Relaxed crystal structures

Y2TeSe2 (Immm), relaxed in r2SCAN+rVV10:
{"group": "Immm", "cell": {"a": 4.225, "b": 5.631, "c": 13.301}, "sites": [["Y", "4i", 0, 0, 0.1658], ["Te", "2b", 0, 0.5, 0.5], ["Se", "4j", 0.5, 0, 0.3096]]}

Ga2TeSe2 (Cc), relaxed in r2SCAN+rVV10:
{"group": "Cc", "cell": {"a": 6.898, "b": 12.035, "c": 6.743, "beta": 108.88}, "sites": [["Ga", "4a", 0, 0.0836, 0], ["Ga", "4a", 0.0124, 0.2466, 0.5012], ["Se", "4a", 0.1306, 0.2542, 0.8866], ["Se", "4a", 0.1513, 0.0794, 0.385], ["Te", "4a", 0.1128, 0.4206, 0.3438]]}
